Relaxed crystal structures

Tl3Ga9O2S13 (P-6), relaxed in r2SCAN:
{"group": "P-6", "cell": {"a": 9.642, "c": 7.442}, "sites": [["Tl", "1a", 0, 0, 0], ["Tl", "1b", 0, 0, 0.5], ["Tl", "1c", "1/3", "2/3", 0], ["Ga", "3k", 0.072, 0.4566, 0.5], ["Ga", "6l", 0.4421, 0.2458, 0.2348], ["O", "2i", "2/3", "1/3", 0.2362], ["S", "1d", "1/3", "2/3", 0.5], ["S", "3j", 0.3618, 0.3338, 0], ["S", "3k", 0.3852, 0.3388, 0.5], ["S", "6l", 0.0222, 0.3176, 0.2453]]}

TlB3O5 (P212121), relaxed in r2SCAN:
{"group": "P2_12_12_1", "cell": {"a": 5.221, "b": 8.268, "c": 10.252}, "sites": [["Tl", "4a", 0.5318, 0.73, 0.3693], ["B", "4a", 1.0399, 0.0671, 0.3084], ["B", "4a", 0.195, 0.3837, 0.5419], ["B", "4a", 0.8986, 0.3514, 0.3541], ["O", "4a", 0.1835, 0.2267, 0.5806], ["O", "4a", 1.0642, 0.2288, 0.2896], ["O", "4a", 0.0513, 0.4481, 0.4455], ["O", "4a", 0.3528, 0.493, 0.609], ["O", "4a", 0.7975, 0.4639, 0.2554]]}

TlB3O5 (C2/c), relaxed in r2SCAN:
{"group": "C2/c", "cell": {"a": 9.991, "b": 8.849, "c": 9.112, "beta": 103.28}, "sites": [["Tl", "8f", 0.0826, 0.3503, 0.4406], ["B", "8f", 0.0732, 0.038, 0.9333], ["B", "8f", 0.1997, 0.0107, 0.2343], ["B", "8f", 0.1793, 0.2476, 0.8198], ["O", "8f", 0.0788, 1.012, 0.0985], ["O", "8f", 0.1558, 0.0605, 0.3677], ["O", "8f", 0.3079, 0.1003, 0.1961], ["O", "8f", 0.2496, 0.8534, 0.2521], ["O", "8f", 0.0897, 0.1954, 0.9025]]}

Tl4Al6SiO13 (I-4c2), relaxed in r2SCAN:
{"group": "I-4c2", "cell": {"a": 10.362, "c": 14.267}, "sites": [["Tl", "16i", 0.682, 0.0085, 0.099], ["Al", "16i", 0.1528, -0.004, 0.327], ["Al", "8e", 0.2485, 0.2485, 0.25], ["Si", "4b", 0, 0, 0], ["O", "4a", 0, 0, 0.25], ["O", "16i", 0.1029, 0.0718, 0.4309], ["O", "16i", 0.1868, 0.8346, 0.345], ["O", "16i", 0.2681, 0.0815, 0.2653]]}

Tl3PbAl7O13 (R3c), relaxed in r2SCAN:
{"group": "R3c", "cell": {"a": 10.262, "c": 25.131}, "sites": [["Tl", "18b", 0.4151, 0.2064, 0.0523], ["Pb", "6a", 0, 0, 0.8567], ["Al", "6a", 0, 0, 0.0789], ["Al", "18b", 0.7972, 0.8995, 0.977], ["Al", "18b", 0.6672, 0.8302, 0.0845], ["O", "6a", 0, 0, 0.0025], ["O", "18b", 0.8348, -0.0011, 0.0944], ["O", "18b", 0.6883, 0.7616, 0.0229], ["O", "18b", 0.169, 0.9881, 0.9151], ["O", "18b", 0.2891, 0.2518, 0.9706]]}

Tl3PbAl7S13 (R3c), relaxed in r2SCAN:
{"group": "R3c", "cell": {"a": 12.209, "c": 30.397}, "sites": [["Tl", "18b", 0.4175, 0.2009, 0.0508], ["Pb", "6a", 0, 0, 0.8619], ["Al", "6a", 0, 0, 0.0817], ["Al", "18b", 0.7888, 0.8989, 0.9776], ["Al", "18b", 0.6699, 0.8333, 0.0853], ["S", "6a", 0, 0, 0.0032], ["S", "18b", 0.8371, 0.0221, 0.1011], ["S", "18b", 0.6694, 0.7381, 0.0217], ["S", "18b", 0.1722, 0.9677, 0.91], ["S", "18b", 0.3144, 0.2778, 0.9744]]}

Tl4Al6SiS13 (I-4c2), relaxed in r2SCAN:
{"group": "I-4c2", "cell": {"a": 12.289, "c": 17.142}, "sites": [["Tl", "16i", 0.6803, 0.0074, 0.101], ["Al", "16i", 0.1571, -0.0038, 0.3301], ["Al", "8e", 0.2493, 0.2493, 0.25], ["Si", "4b", 0, 0, 0], ["S", "4a", 0, 0, 0.25], ["S", "16i", 0.1112, 0.0974, 0.4344], ["S", "16i", 0.1943, 0.8264, 0.3621], ["S", "16i", 0.2923, 0.0721, 0.2647]]}

Tl4BeAl4Si2S13 (I-4c2), relaxed in r2SCAN:
{"group": "I-4c2", "cell": {"a": 12.113, "c": 17.119}, "sites": [["Tl", "16i", 0.7034, -0.008, 0.0726], ["Al", "16i", 0.1584, 0.0029, 0.3301], ["Si", "8e", 0.2488, 0.2488, 0.25], ["Be", "4b", 0, 0, 0], ["S", "4a", 0, 0, 0.25], ["S", "16i", 0.1235, 0.0895, 0.4388], ["S", "16i", 0.1951, 0.8245, 0.3557], ["S", "16i", 0.2905, 0.078, 0.2553]]}
